Relaxed structures from a DFT study of In on Zn's site at the threading mixed (a+c) dislocation in ZnO (P63mc)

They can include metastable forms and reference structures, such as a clean host or a free molecule. Learned potentials proposed many of the starting structures, and made any amorphous part.

The defect in the dipole's cell (InO336Zn335, charge +1), relaxed in r2SCAN:
672
Lattice="19.4025 -19.5811 2.2742 19.1206 19.5811 -3.3933 0 0 10.4225" pbc="T T T"
O 21.895 9.297 -1.964
O 17.094 12.11 -2.007
O 23.552 12.124 -1.994
O 20.343 12.104 -1.93
O 15.594 14.999 -1.942
Zn 28.36 7.481 -1.767
O 18.894 14.915 -1.819
O 22.135 14.925 -1.821
Zn 26.73 10.246 -1.617
Zn 13.814 10.271 -1.647
O 17.66 17.724 -1.601
O 20.875 17.714 -1.606
Zn 15.412 7.345 -1.513
Zn 26.887 4.739 -1.358
Zn 25.157 7.482 -1.426
Zn 17.024 10.207 -1.422
Zn 23.517 10.258 -1.391
Zn 15.467 13.068 -1.45
Zn 25.184 13.056 -1.41
Zn 18.695 7.414 -1.312
Zn 21.953 7.453 -1.282
Zn 20.282 10.225 -1.33
Zn 18.719 13.013 -1.296
Zn 21.964 13.038 -1.285
Zn 17.271 15.828 -1.172
Zn 20.516 4.662 -1.106
Zn 23.739 4.679 -1.143
Zn 20.527 15.824 -1.126
Zn 35.766 0.918 -0.964
Zn 28.892 2.1 -1.012
Zn 32.548 1.272 -0.934
Zn 25.753 1.917 -0.898
Zn 19.288 18.623 -0.887
Zn 19.357 1.899 -0.825
Zn 22.557 1.9 -0.831
Zn 30.649 -0.519 -0.703
O 32.91 4.765 -0.666
Zn 21.321 -0.892 -0.488
Zn 24.516 -0.885 -0.507
Zn 27.687 -0.827 -0.506
O 8.458 1.941 -0.524
O 11.656 1.887 -0.541
Zn 34.596 3.754 -0.429
O 7.225 4.707 -0.293
Zn 13.011 0.555 -0.226
O 31.661 -4.395 -0.069
Zn 26.555 -3.661 -0.148
O 10.555 4.625 -0.131
O 9.032 7.479 -0.084
Zn 3.66 0.916 0.025
Zn 6.855 0.929 0.004
Zn 10.033 0.873 -0.009
O 29.869 4.768 0.028
Zn 17.025 -3.75 0.142
Zn 29.789 -3.501 0.138
O 10.694 10.324 0.067
Zn 28.367 -6.435 0.174
Zn 5.591 3.732 0.24
O 12.307 7.388 0.17
O 28.263 7.529 0.198
Zn 8.838 3.71 0.301
O 13.958 4.405 0.347
O 13.866 10.306 0.345
Zn 31.575 4.008 0.433
Zn 7.364 6.537 0.433
O 26.659 10.293 0.351
Zn 31.604 -6.366 0.533
Zn 12.128 3.565 0.509
O 15.471 7.361 0.485
O 25.117 7.484 0.542
O 15.506 13.111 0.537
O 12.337 -4.74 0.629
O 26.853 4.705 0.608
Zn 10.595 6.462 0.602
Zn 29.936 6.632 0.621
O 17.053 10.231 0.566
O 20.278 10.243 0.649
O 23.48 10.283 0.582
O 25.12 13.114 0.564
Zn 15.574 -6.587 0.679
O 33.841 -1.729 0.72
O 18.718 7.404 0.674
O 21.947 7.444 0.694
O 18.719 13.056 0.686
O 21.93 13.082 0.692
O 10.737 -7.501 0.795
O 17.25 4.548 0.772
O 23.744 4.642 0.831
Zn 12.229 9.271 0.801
Zn 28.33 9.382 0.813
O 17.272 15.887 0.815
Zn 33.374 -3.633 0.946
O 20.533 4.619 0.879
Zn 13.826 6.318 0.935
O 20.496 15.883 0.857
Zn 14.04 -3.944 1.036
O 35.768 1 1.02
O 32.582 1.328 1.039
O 28.974 1.968 0.959
Zn 13.812 12.184 0.974
O 25.796 1.85 1.085
Zn 26.772 6.598 1.086
Zn 15.404 9.255 1.076
Zn 25.121 9.352 1.127
O 19.244 18.687 1.091
O 7.588 -7.475 1.181
Zn 12.416 -6.601 1.214
O 9.293 -4.695 1.203
O 30.616 -0.573 1.24
O 16.169 1.716 1.178
O 19.378 1.827 1.161
O 22.588 1.842 1.152
Zn 28.49 3.845 1.171
Zn 17.078 12.095 1.216
Zn 23.566 12.129 1.245
Zn 17.078 6.465 1.252
Zn 23.579 6.537 1.322
Zn 18.659 9.292 1.251
Zn 21.909 9.323 1.271
Zn 20.34 12.1 1.301
Zn 15.593 14.94 1.258
Zn 10.814 -9.352 1.398
Zn 35.52 -0.914 1.428
Zn 15.583 3.619 1.352
Zn 20.346 6.52 1.373
Zn 18.888 14.885 1.403
Zn 22.127 14.905 1.412
O 6.199 -4.64 1.464
O 11.331 -1.955 1.507
O 14.925 -1.375 1.548
O 21.343 -0.965 1.495
O 24.55 -0.957 1.472
O 27.715 -0.923 1.461
Zn 25.366 3.741 1.481
O 34.525 3.873 1.527
O 8.168 -1.827 1.648
O 18.122 -1.025 1.554
Zn 32.497 -0.631 1.615
Zn 18.899 3.721 1.551
Zn 22.16 3.733 1.579
Zn 17.656 17.666 1.627
Zn 20.86 17.678 1.622
Zn 9.248 -6.58 1.697
O 4.965 -1.836 1.745
O 12.968 0.584 1.729
Zn 10.943 -3.843 1.755
O 23.353 -3.751 1.786
O 26.62 -3.743 1.838
Zn 27.456 1.016 1.797
Zn 30.711 1.535 1.811
Zn 34.237 1.961 1.826
O 20.133 -3.762 1.859
Zn 17.823 0.901 1.921
Zn 20.996 0.944 1.896
Zn 24.211 0.955 1.864
O 20.14 -14.89 2.039
O 23.36 -14.881 1.956
O 21.903 -6.547 2.033
O 25.148 -6.533 2.014
O 3.677 0.959 2.006
O 6.881 0.981 1.983
O 10.05 0.951 1.962
O 21.902 -12.114 2.113
O 25.15 -12.094 2.082
O 23.571 -9.324 2.102
O 26.835 -9.295 2.148
O 16.963 -3.887 2.103
Zn 7.823 -3.717 2.081
O 29.949 -3.641 2.104
Zn 14.853 0.628 2.099
O 20.34 -9.345 2.21
O 18.69 -6.596 2.224
O 28.419 -6.469 2.158
Zn 4.632 -3.724 2.225
Zn 22.957 -1.85 2.212
Zn 26.155 -1.833 2.218
Zn 29.387 -1.688 2.221
O 5.612 3.78 2.224
Zn 19.86 -18.69 2.348
O 16.978 -14.837 2.255
O 18.69 -12.097 2.291
Zn 19.763 -1.861 2.27
Zn 13.052 -1.464 2.33
Zn 9.829 -0.976 2.336
O 31.379 3.666 2.274
O 8.879 3.78 2.29
Zn 16.583 -1.977 2.367
Zn 6.591 -0.923 2.422
O 7.385 6.579 2.415
Zn 21.773 -15.876 2.546
O 17.112 -9.336 2.484
O 31.672 -6.32 2.521
Zn 21.76 -4.647 2.526
Zn 24.974 -4.628 2.504
Zn 3.371 -0.938 2.474
O 12.211 3.674 2.512
O 15.484 -12.083 2.629
O 15.485 -6.551 2.643
Zn 28.254 -4.552 2.646
Zn 33.056 4.641 2.596
O 10.636 6.504 2.589
O 29.854 6.524 2.588
Zn 18.589 -15.895 2.675
Zn 23.537 -13.057 2.677
Zn 25.198 -10.236 2.736
Zn 23.532 -7.443 2.679
Zn 26.768 -7.407 2.727
Zn 18.626 -4.697 2.703
Zn 11.734 1.736 2.679
Zn 2.084 1.856 2.734
Zn 5.287 1.882 2.7
Zn 8.495 1.871 2.708
Zn 20.326 -13.075 2.778
Zn 21.98 -10.266 2.774
Zn 28.433 -10.233 2.84
Zn 20.346 -7.474 2.794
O 12.271 9.282 2.797
O 28.258 9.314 2.78
O 13.915 -9.314 2.904
Zn 30.01 -7.366 2.937
O 13.842 -3.67 2.887
O 33.4 -3.582 2.942
Zn 7.239 4.672 2.932
O 13.879 6.322 2.939
Zn 17.152 -13.042 3.033
Zn 18.779 -10.258 2.965
O 13.86 12.189 2.979
O 12.309 -12.057 3.111
Zn 17.16 -7.472 3.086
Zn 31.587 -4.402 3.1
O 28.359 3.697 3.14
Zn 10.535 4.575 3.08
O 26.698 6.516 3.055
Zn 9.002 7.462 3.134
O 15.441 9.244 3.072
O 25.079 9.311 3.096
O 12.328 -6.512 3.182
Zn 15.5 -4.663 3.19
O 17.11 6.429 3.242
O 18.674 9.275 3.235
O 21.897 9.297 3.247
O 17.1 12.105 3.208
O 23.554 12.123 3.217
Zn 15.591 -10.248 3.314
Zn 30.047 4.7 3.275
O 23.538 6.479 3.297
Zn 10.643 10.304 3.277
O 20.347 12.102 3.282
O 15.63 14.984 3.263
O 10.729 -9.286 3.365
O 35.475 -0.855 3.403
O 15.646 3.543 3.358
O 20.341 6.476 3.353
Zn 12.24 7.364 3.377
Zn 28.361 7.482 3.444
O 18.905 14.913 3.391
O 22.139 14.925 3.39
Zn 13.993 -12.99 3.478
Zn 14 -7.471 3.549
O 18.907 3.655 3.541
O 25.291 3.652 3.455
Zn 13.842 4.394 3.527
O 32.417 -0.603 3.577
O 22.125 3.661 3.561
Zn 26.731 10.247 3.594
Zn 13.817 10.268 3.556
O 17.665 17.723 3.612
O 20.878 17.715 3.605
O 9.16 -6.505 3.665
O 10.802 -3.706 3.719
Zn 15.413 7.343 3.697
Zn 12.405 -10.217 3.767
O 24.145 0.867 3.846
O 27.364 0.912 3.785
O 30.621 1.354 3.782
O 34.227 2.083 3.802
Zn 25.156 7.483 3.785
Zn 17.026 10.202 3.788
Zn 23.517 10.258 3.82
Zn 15.472 13.062 3.761
Zn 25.185 13.056 3.802
Zn 12.507 -4.678 3.878
Zn 33.837 -1.829 3.898
O 17.783 0.829 3.898
O 20.951 0.865 3.875
Zn 26.886 4.741 3.853
Zn 18.695 7.412 3.899
Zn 21.953 7.453 3.929
Zn 20.283 10.223 3.881
Zn 18.724 13.013 3.913
Zn 21.966 13.038 3.926
Zn 10.836 -7.452 4.042
Zn 17.211 4.597 3.981
Zn 17.285 15.826 4.039
O 7.732 -3.635 4.053
O 14.773 0.575 4.059
Zn 20.515 4.661 4.105
Zn 23.737 4.68 4.068
Zn 20.532 15.825 4.085
O 4.573 -3.658 4.202
O 19.714 -1.936 4.248
O 22.914 -1.922 4.19
O 26.12 -1.912 4.196
O 29.301 -1.848 4.197
Zn 35.76 0.914 4.247
Zn 28.886 2.104 4.198
O 19.865 -18.639 4.33
O 16.586 -2.104 4.344
O 12.963 -1.325 4.293
O 9.736 -0.882 4.322
Zn 32.551 1.285 4.282
Zn 25.747 1.921 4.311
Zn 19.29 18.624 4.322
Zn 7.631 -7.458 4.427
O 6.516 -0.847 4.402
Zn 16.151 1.848 4.388
Zn 19.355 1.899 4.386
Zn 22.554 1.901 4.38
O 21.777 -15.831 4.525
Zn 9.328 -4.721 4.451
O 21.705 -4.693 4.5
O 24.954 -4.668 4.486
O 3.314 -0.873 4.454
Zn 30.653 -0.508 4.508
O 32.91 4.767 4.547
O 28.278 -4.592 4.642
O 18.571 -15.834 4.65
O 23.537 -13.02 4.655
O 21.956 -10.249 4.748
O 25.204 -10.215 4.716
O 23.513 -7.451 4.656
O 26.79 -7.409 4.715
O 18.532 -4.759 4.67
Zn 6.198 -4.658 4.705
Zn 11.251 -2.078 4.748
Zn 21.318 -0.892 4.722
Zn 24.51 -0.884 4.701
Zn 27.67 -0.815 4.7
O 2.032 1.911 4.711
O 5.242 1.939 4.678
O 8.457 1.94 4.687
O 11.655 1.885 4.67
O 20.302 -13.038 4.752
O 28.464 -10.214 4.829
O 20.288 -7.488 4.763
Zn 14.891 -1.304 4.78
Zn 18.103 -0.915 4.777
Zn 34.599 3.758 4.784
O 18.725 -10.25 4.933
O 30.068 -7.365 4.937
Zn 8.132 -1.879 4.879
O 7.224 4.704 4.918
O 17.097 -13.004 4.998
Zn 23.321 -3.685 5.011
Zn 4.941 -1.872 4.975
Zn 13.01 0.554 4.986
Zn 18.296 -17.731 5.101
O 17.069 -7.512 5.053
O 15.343 -4.776 5.144
Zn 20.13 -3.682 5.091
Zn 26.555 -3.659 5.051
O 10.555 4.622 5.08
O 9.03 7.472 5.126
Zn 23.398 -14.914 5.189
Zn 25.123 -6.485 5.243
O 31.686 -4.398 5.171
Zn 29.839 -3.513 5.209
Zn 3.659 0.916 5.237
Zn 6.854 0.928 5.216
Zn 10.032 0.872 5.202
O 29.869 4.769 5.24
Zn 20.205 -14.928 5.278
Zn 25.154 -12.1 5.313
O 15.505 -10.274 5.28
Zn 23.574 -9.3 5.336
Zn 21.906 -6.495 5.269
O 10.69 10.304 5.275
O 13.888 -13.054 5.441
Zn 21.937 -12.119 5.352
Zn 26.809 -9.282 5.372
Zn 28.366 -6.433 5.384
Zn 17.024 -3.75 5.353
O 12.306 7.381 5.38
O 28.262 7.529 5.409
Zn 17.077 -14.892 5.5
Zn 18.759 -12.112 5.535
Zn 20.375 -9.321 5.451
O 13.892 -7.523 5.514
Zn 18.727 -6.541 5.468
Zn 5.59 3.73 5.451
Zn 8.837 3.708 5.512
Zn 31.617 -6.369 5.642
Zn 31.574 4.008 5.643
O 13.958 4.402 5.558
Zn 7.361 6.533 5.645
O 13.865 10.293 5.554
O 26.659 10.293 5.563
O 12.315 -10.273 5.733
Zn 17.179 -9.347 5.728
Zn 12.128 3.563 5.721
O 15.471 7.356 5.696
O 12.338 -4.738 5.84
O 26.853 4.706 5.82
Zn 10.594 6.457 5.814
Zn 29.936 6.633 5.833
O 25.116 7.484 5.753
O 17.05 10.231 5.777
O 23.479 10.284 5.793
O 15.494 13.114 5.755
O 25.12 13.114 5.775
Zn 15.573 -12.133 5.874
Zn 15.574 -6.586 5.89
O 33.847 -1.715 5.905
O 18.717 7.405 5.885
O 21.947 7.445 5.906
O 20.276 10.244 5.861
O 18.717 13.057 5.897
O 21.929 13.082 5.903
O 10.738 -7.501 6.006
Zn 33.405 -3.622 6.024
O 17.249 4.546 5.984
O 23.742 4.644 6.042
Zn 12.228 9.259 6.015
Zn 28.33 9.382 6.024
O 17.279 15.888 6.03
Zn 14.001 -9.361 6.149
O 20.532 4.62 6.09
Zn 13.826 6.314 6.147
O 20.499 15.884 6.068
Zn 14.041 -3.94 6.248
O 35.77 0.999 6.231
O 28.971 1.967 6.17
Zn 13.826 12.15 6.205
O 32.584 1.327 6.257
O 25.789 1.855 6.295
Zn 26.772 6.599 6.297
Zn 15.406 9.247 6.288
Zn 25.121 9.352 6.338
O 19.25 18.689 6.301
Zn 12.415 -12.115 6.356
O 7.588 -7.475 6.392
Zn 12.417 -6.6 6.425
O 9.294 -4.695 6.414
O 16.168 1.716 6.389
O 19.376 1.827 6.372
O 22.584 1.844 6.363
Zn 28.491 3.847 6.382
Zn 17.078 12.094 6.424
O 30.62 -0.577 6.454
Zn 17.078 6.463 6.464
Zn 23.578 6.538 6.534
Zn 18.659 9.292 6.462
Zn 21.909 9.324 6.483
Zn 20.339 12.1 6.512
Zn 23.565 12.13 6.456
Zn 15.618 14.937 6.485
Zn 10.815 -9.351 6.609
Zn 35.518 -0.916 6.63
Zn 15.582 3.618 6.563
Zn 20.346 6.52 6.584
Zn 18.896 14.883 6.617
Zn 22.129 14.905 6.624
O 6.2 -4.64 6.675
O 11.331 -1.954 6.718
O 21.337 -0.963 6.705
O 24.537 -0.953 6.681
O 27.685 -0.907 6.669
Zn 25.364 3.745 6.694
O 34.525 3.873 6.741
O 14.923 -1.377 6.759
O 18.119 -1.025 6.765
Zn 32.505 -0.634 6.821
Zn 18.899 3.721 6.763
Zn 22.158 3.735 6.791
Zn 17.666 17.669 6.838
Zn 20.864 17.678 6.834
Zn 9.249 -6.58 6.908
O 8.168 -1.827 6.859
O 12.968 0.585 6.94
Zn 10.944 -3.843 6.966
O 23.34 -3.749 6.995
O 26.587 -3.733 7.042
O 4.966 -1.836 6.956
Zn 27.446 1.031 7.014
Zn 30.711 1.535 7.018
Zn 34.241 1.961 7.037
O 18.238 -17.668 7.076
O 20.128 -3.762 7.07
Zn 17.822 0.901 7.133
Zn 20.993 0.945 7.108
Zn 24.206 0.959 7.076
O 23.36 -14.882 7.167
O 21.902 -6.547 7.245
O 25.146 -6.532 7.225
O 29.856 -3.618 7.231
O 3.678 0.96 7.217
O 6.881 0.982 7.195
O 10.05 0.952 7.174
O 20.14 -14.89 7.25
O 21.902 -12.115 7.325
O 25.15 -12.095 7.293
O 23.57 -9.325 7.313
O 16.961 -3.887 7.314
Zn 7.824 -3.716 7.293
Zn 14.852 0.627 7.31
O 20.34 -9.345 7.421
O 26.835 -9.297 7.359
O 18.69 -6.596 7.435
O 28.418 -6.464 7.377
Zn 4.635 -3.723 7.436
Zn 22.948 -1.849 7.424
Zn 26.135 -1.826 7.433
Zn 29.345 -1.651 7.413
O 5.613 3.782 7.435
O 16.979 -14.835 7.465
O 18.691 -12.097 7.502
Zn 19.758 -1.861 7.482
Zn 13.051 -1.463 7.542
Zn 9.829 -0.975 7.547
O 31.377 3.663 7.484
O 8.879 3.782 7.502
Zn 19.858 -18.691 7.559
Zn 16.581 -1.977 7.579
Zn 6.591 -0.922 7.633
O 7.386 6.581 7.627
O 17.112 -9.336 7.696
O 31.667 -6.38 7.682
Zn 21.752 -4.648 7.738
Zn 24.952 -4.629 7.716
Zn 3.372 -0.937 7.686
O 12.21 3.676 7.724
Zn 21.772 -15.878 7.757
O 15.484 -12.082 7.84
Zn 33.053 4.64 7.806
O 10.637 6.507 7.801
O 29.853 6.522 7.8
Zn 18.588 -15.897 7.886
Zn 23.536 -13.058 7.889
Zn 25.197 -10.237 7.947
Zn 23.529 -7.445 7.89
Zn 26.761 -7.412 7.936
O 15.484 -6.552 7.854
Zn 18.623 -4.698 7.915
Zn 28.18 -4.553 7.854
Zn 11.734 1.738 7.891
Zn 2.085 1.856 7.946
Zn 5.288 1.883 7.911
Zn 8.495 1.872 7.92
Zn 20.325 -13.076 7.989
Zn 21.979 -10.267 7.985
Zn 20.345 -7.474 8.005
O 12.27 9.286 8.009
O 28.258 9.313 7.991
Zn 28.426 -10.246 8.054
O 13.915 -9.314 8.115
Zn 29.984 -7.407 8.149
O 13.842 -3.671 8.1
O 33.453 -3.553 8.088
Zn 7.24 4.674 8.144
Zn 17.153 -13.041 8.244
Zn 18.779 -10.258 8.176
In 31.538 -4.364 8.245
O 13.878 6.325 8.151
O 13.843 12.2 8.199
O 12.309 -12.056 8.322
Zn 17.16 -7.473 8.297
Zn 10.535 4.577 8.292
O 26.698 6.514 8.266
Zn 9.003 7.466 8.347
O 15.438 9.248 8.284
O 25.079 9.311 8.307
O 12.327 -6.512 8.393
Zn 15.498 -4.664 8.402
O 28.36 3.692 8.352
O 18.671 9.278 8.446
Zn 15.591 -10.247 8.525
Zn 30.046 4.7 8.486
O 17.11 6.43 8.454
O 23.538 6.478 8.509
Zn 10.645 10.314 8.495
O 10.729 -9.286 8.576
O 35.486 -0.852 8.61
O 15.646 3.544 8.57
O 20.34 6.476 8.565
Zn 12.24 7.367 8.59
Zn 13.992 -12.988 8.689
O 25.293 3.648 8.668
Zn 13.842 4.396 8.739
Zn 13.999 -7.471 8.761
O 32.416 -0.633 8.787
O 18.907 3.655 8.753
O 22.126 3.66 8.773
O 9.16 -6.505 8.876
O 10.802 -3.705 8.93
Zn 12.405 -10.216 8.979
O 27.372 0.904 9.002
O 30.622 1.338 8.988
O 34.224 2.075 9.014
Zn 12.506 -4.679 9.089
O 17.785 0.829 9.11
O 20.954 0.865 9.087
O 24.149 0.866 9.058
Zn 33.866 -1.808 9.152
Zn 17.212 4.598 9.193
Zn 10.836 -7.452 9.253
O 7.732 -3.635 9.264
O 14.774 0.575 9.27
O 4.574 -3.658 9.413
O 22.919 -1.922 9.403
O 26.129 -1.914 9.411
O 29.319 -1.879 9.397
O 19.867 -18.638 9.54
O 19.716 -1.936 9.46
O 12.963 -1.324 9.505
O 9.737 -0.882 9.534
Zn 7.631 -7.457 9.638
O 16.587 -2.104 9.556
O 6.517 -0.846 9.613
Zn 16.152 1.848 9.599
O 21.777 -15.83 9.736
Zn 9.328 -4.721 9.663
O 21.707 -4.692 9.713
O 24.957 -4.668 9.699
O 3.317 -0.872 9.665
O 28.291 -4.59 9.847
O 18.571 -15.833 9.861
O 23.538 -13.019 9.867
O 25.205 -10.214 9.927
O 23.514 -7.451 9.867
O 26.792 -7.408 9.922
O 18.533 -4.759 9.882
Zn 6.198 -4.658 9.916
O 2.034 1.912 9.923
O 5.244 1.94 9.89
O 20.302 -13.037 9.963
O 21.956 -10.248 9.959
O 28.467 -10.208 10.042
O 20.288 -7.487 9.974
Zn 11.251 -2.077 9.96
Zn 14.891 -1.303 9.992
Zn 18.105 -0.915 9.989
O 18.725 -10.25 10.145
O 30.081 -7.351 10.144
Zn 8.132 -1.878 10.09
O 17.097 -13.004 10.21
Zn 23.323 -3.685 10.226
Zn 4.943 -1.871 10.187
Zn 18.298 -17.731 10.31
O 17.069 -7.513 10.264
Zn 20.131 -3.682 10.304
Zn 23.399 -14.913 10.401
O 15.344 -4.777 10.356
Zn 20.205 -14.928 10.489
Zn 25.154 -12.099 10.524
O 15.505 -10.275 10.491
Zn 23.575 -9.3 10.548
Zn 21.907 -6.495 10.481
Zn 25.123 -6.486 10.456
Zn 21.937 -12.119 10.563
Zn 26.809 -9.28 10.587
Zn 17.078 -14.892 10.712
O 13.887 -13.054 10.653
Zn 18.759 -12.112 10.746
Zn 20.376 -9.321 10.663
O 13.892 -7.523 10.725
Zn 18.728 -6.541 10.68
O 12.314 -10.274 10.944
Zn 17.179 -9.347 10.94
Zn 15.572 -12.133 11.086
Zn 14.001 -9.361 11.361
Zn 12.415 -12.115 11.568
O 18.242 -17.666 12.286
